Relaxed structures from a DFT study of these cases:
- a single Pt adatom on bare TiN(100)
- a 2-atom Pt cluster on bare TiN(100)
- a 3-atom Pt cluster on bare TiN(100)
- a 4-atom Pt cluster on bare TiN(100)
- a 5-atom Pt cluster on bare TiN(100)
- a 6-atom Pt cluster on bare TiN(100)

They can include metastable forms and reference structures, such as a clean host or a free molecule. Learned potentials proposed many of the starting structures, and made any amorphous part.

A slab (N52Pt5Ti52, net moment 1.3 μB), relaxed in r2SCAN+rVV10 with the first 52 atoms held:
109
Lattice="10.77 0 0 0 10.77 0 0 0 24.9" pbc="T T F"
N 0 0 2
Ti 2.071 0.414 2
N 4.142 0.828 2
Ti 6.214 1.243 2
N 8.285 1.657 2
Ti 10.356 2.071 2
N 1.657 2.485 2
Ti 3.728 2.9 2
N 5.799 3.314 2
Ti 7.87 3.728 2
N 9.942 4.142 2
Ti 1.243 4.556 2
N 3.314 4.971 2
Ti 5.385 5.385 2
N 7.456 5.799 2
Ti 9.527 6.214 2
N 0.828 6.628 2
Ti 2.9 7.042 2
N 4.971 7.456 2
Ti 7.042 7.87 2
N 9.113 8.285 2
Ti 0.414 8.699 2
N 2.485 9.113 2
Ti 4.556 9.527 2
N 6.628 9.942 2
Ti 8.699 10.356 2
Ti 0 0 4.112
N 2.071 0.414 4.112
Ti 4.142 0.828 4.112
N 6.214 1.243 4.112
Ti 8.285 1.657 4.112
N 10.356 2.071 4.112
Ti 1.657 2.485 4.112
N 3.728 2.9 4.112
Ti 5.799 3.314 4.112
N 7.87 3.728 4.112
Ti 9.942 4.142 4.112
N 1.243 4.556 4.112
Ti 3.314 4.971 4.112
N 5.385 5.385 4.112
Ti 7.456 5.799 4.112
N 9.527 6.214 4.112
Ti 0.828 6.628 4.112
N 2.9 7.042 4.112
Ti 4.971 7.456 4.112
N 7.042 7.87 4.112
Ti 9.113 8.285 4.112
N 0.414 8.699 4.112
Ti 2.485 9.113 4.112
N 4.556 9.527 4.112
Ti 6.628 9.942 4.112
N 8.699 10.356 4.112
Ti 2.071 0.415 6.22
Ti 6.225 1.237 6.201
Ti 10.35 2.06 6.201
Ti 3.729 2.901 6.237
Ti 7.87 3.728 6.22
Ti 1.244 4.556 6.237
N 3.314 4.971 6.245
Ti 5.383 5.386 6.237
Ti 9.528 6.214 6.219
Ti 2.899 7.04 6.237
Ti 7.048 7.882 6.201
Ti 0.403 8.705 6.201
Ti 4.557 9.527 6.219
Ti 8.699 10.356 6.201
N 0.011 0.002 6.259
N 4.144 0.831 6.255
N 8.283 1.668 6.259
N 1.655 2.487 6.253
N 5.798 3.312 6.253
N 9.944 4.14 6.256
N 7.454 5.801 6.255
N 0.83 6.63 6.253
N 4.973 7.455 6.253
N 9.115 8.274 6.259
N 2.483 9.111 6.256
N 6.617 9.94 6.259
N 8.699 10.356 8.113
Ti 3.314 4.971 8.25
Ti 4.123 0.833 8.259
Ti 1.676 2.502 8.263
Ti 5.783 3.333 8.262
Ti 9.946 4.161 8.259
Ti 7.452 5.78 8.259
Ti 0.845 6.609 8.262
Ti 4.952 7.44 8.263
Ti 2.504 9.109 8.26
Ti 0.027 0.005 8.355
N 2.078 0.414 8.353
N 6.172 1.272 8.381
Ti 8.28 1.684 8.355
N 10.385 2.113 8.379
N 3.728 2.904 8.4
N 7.871 3.735 8.353
N 1.247 4.557 8.4
N 5.381 5.385 8.4
N 9.527 6.207 8.353
N 2.9 7.038 8.4
N 7.012 7.829 8.38
Ti 9.117 8.258 8.355
N 0.456 8.669 8.379
N 4.55 9.528 8.353
Ti 6.6 9.937 8.355
Pt 6.963 0.744 10.308
Pt 9.862 1.326 10.308
Pt 7.538 8.618 10.309
Pt 10.439 9.195 10.308
Pt 8.704 10.357 11.867

A slab (N52Pt5Ti52), relaxed in r2SCAN+rVV10 with the first 52 atoms held:
109
Lattice="10.77 0 0 0 10.77 0 0 0 24.9" pbc="T T F"
N 0 0 2
Ti 2.071 0.414 2
N 4.142 0.828 2
Ti 6.214 1.243 2
N 8.285 1.657 2
Ti 10.356 2.071 2
N 1.657 2.485 2
Ti 3.728 2.9 2
N 5.799 3.314 2
Ti 7.87 3.728 2
N 9.942 4.142 2
Ti 1.243 4.556 2
N 3.314 4.971 2
Ti 5.385 5.385 2
N 7.456 5.799 2
Ti 9.527 6.214 2
N 0.828 6.628 2
Ti 2.9 7.042 2
N 4.971 7.456 2
Ti 7.042 7.87 2
N 9.113 8.285 2
Ti 0.414 8.699 2
N 2.485 9.113 2
Ti 4.556 9.527 2
N 6.628 9.942 2
Ti 8.699 10.356 2
Ti 0 0 4.112
N 2.071 0.414 4.112
Ti 4.142 0.828 4.112
N 6.214 1.243 4.112
Ti 8.285 1.657 4.112
N 10.356 2.071 4.112
Ti 1.657 2.485 4.112
N 3.728 2.9 4.112
Ti 5.799 3.314 4.112
N 7.87 3.728 4.112
Ti 9.942 4.142 4.112
N 1.243 4.556 4.112
Ti 3.314 4.971 4.112
N 5.385 5.385 4.112
Ti 7.456 5.799 4.112
N 9.527 6.214 4.112
Ti 0.828 6.628 4.112
N 2.9 7.042 4.112
Ti 4.971 7.456 4.112
N 7.042 7.87 4.112
Ti 9.113 8.285 4.112
N 0.414 8.699 4.112
Ti 2.485 9.113 4.112
N 4.556 9.527 4.112
Ti 6.628 9.942 4.112
N 8.699 10.356 4.112
Ti 2.064 0.423 6.222
Ti 6.213 1.256 6.206
Ti 10.342 2.062 6.2
Ti 3.752 2.917 6.211
Ti 7.848 3.716 6.212
N 9.936 4.141 6.241
Ti 1.245 4.545 6.215
Ti 5.385 5.361 6.229
Ti 9.526 6.215 6.211
N 0.83 6.628 6.234
Ti 2.914 7.047 6.223
Ti 7.036 7.88 6.239
N 9.11 8.287 6.24
Ti 0.41 8.701 6.222
N 2.489 9.116 6.238
Ti 4.57 9.53 6.214
Ti 8.687 10.365 6.225
N 10.767 10.768 6.24
N 4.133 0.827 6.256
N 8.285 1.654 6.263
N 1.651 2.484 6.268
N 5.806 3.315 6.264
N 3.308 4.977 6.284
N 7.456 5.801 6.269
N 4.976 7.459 6.273
N 6.63 9.949 6.283
N 6.155 1.261 8.195
N 3.694 2.86 8.201
Ti 9.947 4.149 8.231
N 5.419 5.427 8.237
Ti 0.809 6.637 8.227
Ti 9.116 8.277 8.237
Ti 2.485 9.104 8.234
Ti 0.013 10.754 8.237
Ti 4.11 0.791 8.277
Ti 1.616 2.478 8.319
N 7.886 3.719 8.326
Ti 7.488 5.812 8.293
Ti 4.99 7.504 8.31
N 8.754 10.306 8.328
N 2.057 0.401 8.366
Ti 8.319 1.662 8.393
N 10.362 2.075 8.369
N 1.225 4.576 8.352
Ti 3.235 5.021 8.35
N 9.526 6.213 8.393
N 2.887 7.041 8.376
N 7.055 7.89 8.382
N 0.42 8.697 8.383
N 4.561 9.538 8.415
Ti 6.633 9.983 8.372
Ti 5.889 3.225 8.57
Pt 3.674 3.014 10.176
Pt 5.338 5.213 10.22
Pt 7.673 0.639 10.462
Pt 6.177 2.558 11.041
Pt 4.519 4.071 12.326

A slab (N52Pt5Ti52), relaxed in RPBE with the first 52 atoms held:
109
Lattice="10.77 0 0 0 10.77 0 0 0 24.9" pbc="T T F"
N 0 0 2
Ti 2.071 0.414 2
N 4.142 0.828 2
Ti 6.214 1.243 2
N 8.285 1.657 2
Ti 10.356 2.071 2
N 1.657 2.485 2
Ti 3.728 2.9 2
N 5.799 3.314 2
Ti 7.87 3.728 2
N 9.942 4.142 2
Ti 1.243 4.556 2
N 3.314 4.971 2
Ti 5.385 5.385 2
N 7.456 5.799 2
Ti 9.527 6.214 2
N 0.828 6.628 2
Ti 2.9 7.042 2
N 4.971 7.456 2
Ti 7.042 7.87 2
N 9.113 8.285 2
Ti 0.414 8.699 2
N 2.485 9.113 2
Ti 4.556 9.527 2
N 6.628 9.942 2
Ti 8.699 10.356 2
Ti 0 0 4.112
N 2.071 0.414 4.112
Ti 4.142 0.828 4.112
N 6.214 1.243 4.112
Ti 8.285 1.657 4.112
N 10.356 2.071 4.112
Ti 1.657 2.485 4.112
N 3.728 2.9 4.112
Ti 5.799 3.314 4.112
N 7.87 3.728 4.112
Ti 9.942 4.142 4.112
N 1.243 4.556 4.112
Ti 3.314 4.971 4.112
N 5.385 5.385 4.112
Ti 7.456 5.799 4.112
N 9.527 6.214 4.112
Ti 0.828 6.628 4.112
N 2.9 7.042 4.112
Ti 4.971 7.456 4.112
N 7.042 7.87 4.112
Ti 9.113 8.285 4.112
N 0.414 8.699 4.112
Ti 2.485 9.113 4.112
N 4.556 9.527 4.112
Ti 6.628 9.942 4.112
N 8.699 10.356 4.112
N 0 0.004 6.304
Ti 2.098 0.426 6.269
N 4.141 0.83 6.267
Ti 6.199 1.24 6.272
N 8.285 1.655 6.314
Ti 10.362 2.071 6.294
N 1.656 2.485 6.31
Ti 3.731 2.863 6.253
N 5.8 3.312 6.31
Ti 7.866 3.687 6.279
N 9.942 4.136 6.294
Ti 1.251 4.533 6.286
N 3.316 4.972 6.296
Ti 5.39 5.362 6.268
N 7.458 5.793 6.287
Ti 9.532 6.206 6.29
N 0.832 6.627 6.288
Ti 2.896 7.07 6.273
N 4.97 7.458 6.292
Ti 7.037 7.89 6.27
N 9.116 8.292 6.287
Ti 0.434 8.71 6.289
N 2.485 9.119 6.311
Ti 4.545 9.564 6.255
N 6.626 9.941 6.31
Ti 8.674 10.385 6.27
Ti 10.755 0.001 8.324
N 2.079 0.418 8.32
N 6.184 1.237 8.272
N 3.727 2.899 8.287
Ti 9.962 4.131 8.324
Ti 3.314 4.986 8.319
Ti 7.455 5.792 8.304
Ti 0.834 6.65 8.316
Ti 4.978 7.443 8.316
Ti 9.101 8.278 8.306
N 4.559 9.53 8.283
N 7.867 3.739 8.439
N 8.702 10.343 8.44
N 10.364 2.067 8.479
Ti 5.774 3.309 8.54
N 1.252 4.555 8.47
N 5.386 5.386 8.46
N 9.531 6.213 8.477
N 2.908 7.047 8.464
N 7.044 7.868 8.458
N 0.421 8.706 8.48
Ti 6.602 9.937 8.541
Ti 8.249 1.649 8.631
Ti 1.722 2.48 8.609
Ti 2.53 9.141 8.59
Ti 4.156 0.829 8.946
Pt 2.624 1.932 10.896
Pt 5.184 2.476 10.857
Pt 3.157 10.001 10.886
Pt 5.732 10.471 10.858
Pt 7.616 1.516 11.013

A slab (N52Pt5Ti52), relaxed in PBEsol with the first 52 atoms held:
109
Lattice="10.77 0 0 0 10.77 0 0 0 24.9" pbc="T T F"
N 0 0 2
Ti 2.071 0.414 2
N 4.142 0.828 2
Ti 6.214 1.243 2
N 8.285 1.657 2
Ti 10.356 2.071 2
N 1.657 2.485 2
Ti 3.728 2.9 2
N 5.799 3.314 2
Ti 7.87 3.728 2
N 9.942 4.142 2
Ti 1.243 4.556 2
N 3.314 4.971 2
Ti 5.385 5.385 2
N 7.456 5.799 2
Ti 9.527 6.214 2
N 0.828 6.628 2
Ti 2.9 7.042 2
N 4.971 7.456 2
Ti 7.042 7.87 2
N 9.113 8.285 2
Ti 0.414 8.699 2
N 2.485 9.113 2
Ti 4.556 9.527 2
N 6.628 9.942 2
Ti 8.699 10.356 2
Ti 0 0 4.112
N 2.071 0.414 4.112
Ti 4.142 0.828 4.112
N 6.214 1.243 4.112
Ti 8.285 1.657 4.112
N 10.356 2.071 4.112
Ti 1.657 2.485 4.112
N 3.728 2.9 4.112
Ti 5.799 3.314 4.112
N 7.87 3.728 4.112
Ti 9.942 4.142 4.112
N 1.243 4.556 4.112
Ti 3.314 4.971 4.112
N 5.385 5.385 4.112
Ti 7.456 5.799 4.112
N 9.527 6.214 4.112
Ti 0.828 6.628 4.112
N 2.9 7.042 4.112
Ti 4.971 7.456 4.112
N 7.042 7.87 4.112
Ti 9.113 8.285 4.112
N 0.414 8.699 4.112
Ti 2.485 9.113 4.112
N 4.556 9.527 4.112
Ti 6.628 9.942 4.112
N 8.699 10.356 4.112
N 10.767 0.003 6.241
Ti 2.096 0.425 6.202
Ti 6.202 1.241 6.198
Ti 10.359 2.072 6.221
Ti 3.732 2.867 6.191
Ti 7.867 3.691 6.21
N 9.943 4.137 6.233
Ti 1.25 4.538 6.213
N 3.316 4.974 6.234
Ti 5.392 5.364 6.199
N 7.459 5.794 6.226
Ti 9.531 6.207 6.217
N 0.831 6.627 6.227
Ti 2.896 7.066 6.205
N 4.971 7.455 6.232
Ti 7.038 7.887 6.202
N 9.115 8.29 6.226
Ti 0.432 8.708 6.216
Ti 4.546 9.56 6.192
Ti 8.675 10.382 6.204
N 4.138 0.829 6.264
N 8.286 1.655 6.258
N 1.656 2.486 6.26
N 5.801 3.315 6.252
N 2.484 9.117 6.258
N 6.628 9.939 6.252
N 6.196 1.24 8.15
Ti 10.761 0.004 8.218
N 2.04 0.409 8.215
N 3.727 2.932 8.18
Ti 9.955 4.132 8.217
Ti 3.32 4.982 8.215
Ti 7.455 5.795 8.199
Ti 0.833 6.641 8.208
Ti 4.978 7.449 8.213
Ti 9.105 8.28 8.2
N 4.571 9.498 8.178
N 7.872 3.749 8.321
N 1.246 4.561 8.346
N 5.39 5.39 8.339
N 2.905 7.042 8.343
N 7.049 7.865 8.338
N 8.708 10.335 8.322
N 10.359 2.072 8.356
Ti 1.702 2.491 8.425
Ti 5.784 3.316 8.393
N 9.532 6.213 8.353
N 0.416 8.699 8.355
Ti 2.518 9.125 8.418
Ti 6.614 9.934 8.394
Ti 8.249 1.648 8.459
Ti 4.156 0.83 8.693
Pt 2.663 1.877 10.64
Pt 5.157 2.42 10.624
Pt 3.176 10.059 10.634
Pt 5.689 10.515 10.626
Pt 7.55 1.506 10.778

A slab (N52Pt5Ti52), relaxed in RPBE with the first 52 atoms held:
109
Lattice="10.77 0 0 0 10.77 0 0 0 24.9" pbc="T T F"
N 0 0 2
Ti 2.071 0.414 2
N 4.142 0.828 2
Ti 6.214 1.243 2
N 8.285 1.657 2
Ti 10.356 2.071 2
N 1.657 2.485 2
Ti 3.728 2.9 2
N 5.799 3.314 2
Ti 7.87 3.728 2
N 9.942 4.142 2
Ti 1.243 4.556 2
N 3.314 4.971 2
Ti 5.385 5.385 2
N 7.456 5.799 2
Ti 9.527 6.214 2
N 0.828 6.628 2
Ti 2.9 7.042 2
N 4.971 7.456 2
Ti 7.042 7.87 2
N 9.113 8.285 2
Ti 0.414 8.699 2
N 2.485 9.113 2
Ti 4.556 9.527 2
N 6.628 9.942 2
Ti 8.699 10.356 2
Ti 0 0 4.112
N 2.071 0.414 4.112
Ti 4.142 0.828 4.112
N 6.214 1.243 4.112
Ti 8.285 1.657 4.112
N 10.356 2.071 4.112
Ti 1.657 2.485 4.112
N 3.728 2.9 4.112
Ti 5.799 3.314 4.112
N 7.87 3.728 4.112
Ti 9.942 4.142 4.112
N 1.243 4.556 4.112
Ti 3.314 4.971 4.112
N 5.385 5.385 4.112
Ti 7.456 5.799 4.112
N 9.527 6.214 4.112
Ti 0.828 6.628 4.112
N 2.9 7.042 4.112
Ti 4.971 7.456 4.112
N 7.042 7.87 4.112
Ti 9.113 8.285 4.112
N 0.414 8.699 4.112
Ti 2.485 9.113 4.112
N 4.556 9.527 4.112
Ti 6.628 9.942 4.112
N 8.699 10.356 4.112
Ti 10.337 2.063 6.241
Ti 2.066 0.422 6.268
N 4.136 0.829 6.297
Ti 6.216 1.261 6.256
N 8.284 1.654 6.305
N 1.653 2.485 6.307
Ti 3.754 2.915 6.253
N 5.803 3.316 6.298
Ti 7.847 3.712 6.261
N 9.934 4.14 6.28
Ti 1.244 4.546 6.26
N 3.311 4.975 6.327
Ti 5.387 5.361 6.269
N 7.454 5.799 6.309
Ti 9.524 6.214 6.255
N 0.83 6.627 6.27
Ti 2.913 7.046 6.266
N 4.976 7.457 6.314
Ti 7.037 7.879 6.289
N 9.11 8.287 6.277
Ti 0.41 8.7 6.264
N 2.488 9.115 6.273
Ti 4.57 9.531 6.256
N 6.629 9.95 6.321
Ti 8.688 10.367 6.264
N 10.766 10.769 6.275
Ti 4.112 0.79 8.346
N 6.171 1.261 8.288
N 3.706 2.868 8.297
Ti 9.946 4.148 8.297
N 5.418 5.411 8.329
Ti 0.809 6.637 8.291
Ti 9.116 8.278 8.303
Ti 2.483 9.106 8.296
Ti 0.014 10.754 8.299
Ti 1.613 2.477 8.38
N 7.883 3.717 8.415
N 1.224 4.574 8.438
Ti 3.242 5.017 8.423
Ti 7.488 5.816 8.361
Ti 4.985 7.506 8.382
Ti 6.641 9.97 8.429
N 8.747 10.311 8.402
N 2.057 0.402 8.451
Ti 8.313 1.643 8.511
N 10.361 2.074 8.454
N 9.528 6.211 8.483
N 2.885 7.044 8.457
N 7.056 7.892 8.477
N 0.419 8.698 8.469
N 4.557 9.535 8.5
Ti 5.887 3.229 8.716
Pt 3.664 3.006 10.307
Pt 5.322 5.277 10.351
Pt 7.734 0.677 10.661
Pt 6.196 2.608 11.239
Pt 4.465 4.135 12.494

A slab (N52Pt5Ti52), relaxed in PBEsol with the first 52 atoms held:
109
Lattice="10.77 0 0 0 10.77 0 0 0 24.9" pbc="T T F"
N 0 0 2
Ti 2.071 0.414 2
N 4.142 0.828 2
Ti 6.214 1.243 2
N 8.285 1.657 2
Ti 10.356 2.071 2
N 1.657 2.485 2
Ti 3.728 2.9 2
N 5.799 3.314 2
Ti 7.87 3.728 2
N 9.942 4.142 2
Ti 1.243 4.556 2
N 3.314 4.971 2
Ti 5.385 5.385 2
N 7.456 5.799 2
Ti 9.527 6.214 2
N 0.828 6.628 2
Ti 2.9 7.042 2
N 4.971 7.456 2
Ti 7.042 7.87 2
N 9.113 8.285 2
Ti 0.414 8.699 2
N 2.485 9.113 2
Ti 4.556 9.527 2
N 6.628 9.942 2
Ti 8.699 10.356 2
Ti 0 0 4.112
N 2.071 0.414 4.112
Ti 4.142 0.828 4.112
N 6.214 1.243 4.112
Ti 8.285 1.657 4.112
N 10.356 2.071 4.112
Ti 1.657 2.485 4.112
N 3.728 2.9 4.112
Ti 5.799 3.314 4.112
N 7.87 3.728 4.112
Ti 9.942 4.142 4.112
N 1.243 4.556 4.112
Ti 3.314 4.971 4.112
N 5.385 5.385 4.112
Ti 7.456 5.799 4.112
N 9.527 6.214 4.112
Ti 0.828 6.628 4.112
N 2.9 7.042 4.112
Ti 4.971 7.456 4.112
N 7.042 7.87 4.112
Ti 9.113 8.285 4.112
N 0.414 8.699 4.112
Ti 2.485 9.113 4.112
N 4.556 9.527 4.112
Ti 6.628 9.942 4.112
N 8.699 10.356 4.112
Ti 2.062 0.42 6.202
N 4.131 0.826 6.236
Ti 6.21 1.248 6.182
N 8.286 1.656 6.239
Ti 10.345 2.062 6.18
N 1.651 2.484 6.243
Ti 3.75 2.915 6.198
Ti 7.854 3.725 6.186
N 9.939 4.144 6.217
Ti 1.246 4.549 6.197
Ti 5.384 5.365 6.218
N 7.457 5.803 6.247
Ti 9.528 6.22 6.19
N 0.83 6.629 6.214
Ti 2.912 7.046 6.204
N 4.975 7.458 6.248
Ti 7.039 7.879 6.216
N 9.111 8.288 6.223
Ti 0.409 8.701 6.202
N 2.486 9.115 6.217
Ti 4.566 9.527 6.189
Ti 8.69 10.361 6.218
N 10.765 10.768 6.223
N 5.808 3.314 6.258
N 3.309 4.977 6.265
N 6.629 9.946 6.258
Ti 4.11 0.786 8.245
N 6.148 1.253 8.166
N 3.676 2.865 8.173
Ti 9.951 4.153 8.191
N 5.416 5.437 8.215
Ti 0.813 6.637 8.193
Ti 9.117 8.278 8.207
Ti 2.483 9.105 8.196
Ti 0.012 10.751 8.207
N 2.054 0.4 8.337
Ti 8.328 1.689 8.309
N 10.36 2.08 8.337
Ti 1.61 2.476 8.261
N 7.896 3.725 8.288
N 1.229 4.574 8.334
Ti 3.234 5.019 8.304
Ti 7.493 5.814 8.255
Ti 4.985 7.503 8.259
Ti 6.62 9.968 8.315
N 8.754 10.306 8.329
N 9.53 6.215 8.36
N 2.888 7.043 8.35
N 7.053 7.888 8.354
N 0.42 8.697 8.351
N 4.557 9.538 8.375
Ti 5.891 3.218 8.465
Pt 3.776 2.951 10.127
Pt 5.399 5.148 10.173
Pt 7.721 0.52 10.33
Pt 6.259 2.444 10.962
Pt 4.663 3.966 12.276

A slab (N52Pt6Ti52), relaxed in r2SCAN+rVV10 with the first 52 atoms held:
110
Lattice="10.77 0 0 0 10.77 0 0 0 24.9" pbc="T T F"
N 0 0 2
Ti 2.071 0.414 2
N 4.142 0.828 2
Ti 6.214 1.243 2
N 8.285 1.657 2
Ti 10.356 2.071 2
N 1.657 2.485 2
Ti 3.728 2.9 2
N 5.799 3.314 2
Ti 7.87 3.728 2
N 9.942 4.142 2
Ti 1.243 4.556 2
N 3.314 4.971 2
Ti 5.385 5.385 2
N 7.456 5.799 2
Ti 9.527 6.214 2
N 0.828 6.628 2
Ti 2.9 7.042 2
N 4.971 7.456 2
Ti 7.042 7.87 2
N 9.113 8.285 2
Ti 0.414 8.699 2
N 2.485 9.113 2
Ti 4.556 9.527 2
N 6.628 9.942 2
Ti 8.699 10.356 2
Ti 0 0 4.112
N 2.071 0.414 4.112
Ti 4.142 0.828 4.112
N 6.214 1.243 4.112
Ti 8.285 1.657 4.112
N 10.356 2.071 4.112
Ti 1.657 2.485 4.112
N 3.728 2.9 4.112
Ti 5.799 3.314 4.112
N 7.87 3.728 4.112
Ti 9.942 4.142 4.112
N 1.243 4.556 4.112
Ti 3.314 4.971 4.112
N 5.385 5.385 4.112
Ti 7.456 5.799 4.112
N 9.527 6.214 4.112
Ti 0.828 6.628 4.112
N 2.9 7.042 4.112
Ti 4.971 7.456 4.112
N 7.042 7.87 4.112
Ti 9.113 8.285 4.112
N 0.414 8.699 4.112
Ti 2.485 9.113 4.112
N 4.556 9.527 4.112
Ti 6.628 9.942 4.112
N 8.699 10.356 4.112
Ti 2.095 0.425 6.211
Ti 6.2 1.247 6.219
Ti 10.354 2.071 6.236
Ti 3.739 2.889 6.216
Ti 7.86 3.695 6.217
Ti 1.28 4.548 6.234
Ti 5.361 5.36 6.213
N 7.455 5.795 6.248
Ti 9.539 6.209 6.24
Ti 2.899 7.042 6.241
Ti 7.036 7.885 6.23
N 9.114 8.292 6.249
Ti 0.43 8.707 6.241
Ti 4.542 9.554 6.211
Ti 8.675 10.382 6.226
N 10.765 0.002 6.257
N 4.139 0.827 6.262
N 8.286 1.657 6.268
N 1.657 2.485 6.285
N 5.804 3.319 6.251
N 9.948 4.141 6.255
N 3.316 4.972 6.269
N 0.834 6.627 6.253
N 4.97 7.454 6.254
N 2.483 9.112 6.273
N 6.623 9.942 6.282
N 2.041 0.406 8.224
N 6.199 1.264 8.181
N 3.751 2.894 8.182
Ti 9.954 4.134 8.246
Ti 7.465 5.802 8.231
Ti 4.971 7.445 8.245
Ti 9.098 8.282 8.241
N 4.562 9.498 8.222
Ti 10.754 0.005 8.251
N 7.879 3.749 8.333
N 5.401 5.399 8.334
Ti 0.839 6.644 8.255
N 10.36 2.072 8.387
Ti 1.679 2.464 8.43
N 1.229 4.551 8.359
N 9.531 6.215 8.39
N 2.906 7.045 8.383
N 7.04 7.876 8.39
N 0.415 8.704 8.392
Ti 6.6 9.942 8.418
N 8.699 10.34 8.354
Ti 8.251 1.653 8.506
Ti 5.805 3.324 8.471
Ti 3.324 4.938 8.507
Ti 2.506 9.161 8.452
Ti 4.151 0.84 8.665
Pt 5.552 0.03 10.662
Pt 2.853 1.824 10.664
Pt 5.5 2.863 10.786
Pt 3.109 10.048 10.76
Pt 7.659 1.469 10.852
Pt 3.385 4.319 10.855

A slab (N52Pt6Ti52), relaxed in r2SCAN+rVV10 with the first 52 atoms held:
110
Lattice="10.77 0 0 0 10.77 0 0 0 24.9" pbc="T T F"
N 0 0 2
Ti 2.071 0.414 2
N 4.142 0.828 2
Ti 6.214 1.243 2
N 8.285 1.657 2
Ti 10.356 2.071 2
N 1.657 2.485 2
Ti 3.728 2.9 2
N 5.799 3.314 2
Ti 7.87 3.728 2
N 9.942 4.142 2
Ti 1.243 4.556 2
N 3.314 4.971 2
Ti 5.385 5.385 2
N 7.456 5.799 2
Ti 9.527 6.214 2
N 0.828 6.628 2
Ti 2.9 7.042 2
N 4.971 7.456 2
Ti 7.042 7.87 2
N 9.113 8.285 2
Ti 0.414 8.699 2
N 2.485 9.113 2
Ti 4.556 9.527 2
N 6.628 9.942 2
Ti 8.699 10.356 2
Ti 0 0 4.112
N 2.071 0.414 4.112
Ti 4.142 0.828 4.112
N 6.214 1.243 4.112
Ti 8.285 1.657 4.112
N 10.356 2.071 4.112
Ti 1.657 2.485 4.112
N 3.728 2.9 4.112
Ti 5.799 3.314 4.112
N 7.87 3.728 4.112
Ti 9.942 4.142 4.112
N 1.243 4.556 4.112
Ti 3.314 4.971 4.112
N 5.385 5.385 4.112
Ti 7.456 5.799 4.112
N 9.527 6.214 4.112
Ti 0.828 6.628 4.112
N 2.9 7.042 4.112
Ti 4.971 7.456 4.112
N 7.042 7.87 4.112
Ti 9.113 8.285 4.112
N 0.414 8.699 4.112
Ti 2.485 9.113 4.112
N 4.556 9.527 4.112
Ti 6.628 9.942 4.112
N 8.699 10.356 4.112
Ti 2.072 0.406 6.228
Ti 6.213 1.245 6.207
Ti 10.353 2.069 6.221
N 1.656 2.484 6.239
Ti 3.723 2.904 6.218
N 5.797 3.316 6.238
Ti 7.87 3.728 6.196
N 9.944 4.141 6.238
Ti 1.248 4.552 6.218
N 3.315 4.973 6.239
Ti 5.388 5.388 6.221
Ti 9.528 6.211 6.207
Ti 2.899 7.05 6.228
Ti 7.04 7.879 6.201
Ti 0.417 8.707 6.197
Ti 4.554 9.519 6.197
Ti 8.701 10.347 6.201
N 0.003 0.004 6.282
N 4.138 0.83 6.266
N 8.285 1.66 6.271
N 7.456 5.796 6.271
N 0.833 6.626 6.266
N 4.968 7.452 6.282
N 9.118 8.274 6.269
N 2.485 9.113 6.282
N 6.623 9.952 6.269
Ti 1.658 2.497 8.239
Ti 5.791 3.316 8.233
Ti 9.95 4.14 8.233
Ti 3.313 4.959 8.239
N 7.013 7.838 8.221
N 0.466 8.694 8.239
N 4.505 9.531 8.238
N 8.728 10.387 8.22
Ti 0.012 0.047 8.342
Ti 4.115 0.866 8.295
N 6.199 1.274 8.314
Ti 8.275 1.698 8.323
Ti 7.465 5.758 8.323
N 9.541 6.182 8.315
Ti 0.856 6.59 8.295
Ti 4.958 7.409 8.341
N 2.062 0.43 8.385
N 10.366 2.082 8.373
N 3.727 2.901 8.398
N 7.87 3.728 8.394
N 1.244 4.555 8.398
N 5.375 5.374 8.374
N 2.909 7.026 8.385
Ti 9.137 8.191 8.363
Ti 2.485 9.113 8.37
Ti 6.604 10.035 8.363
Pt 7.274 7.847 10.2
Pt 0.045 8.653 10.234
Pt 4.925 9.579 10.233
Pt 8.466 10.382 10.199
Pt 9.016 8.441 11.991
Pt 6.724 9.793 11.99
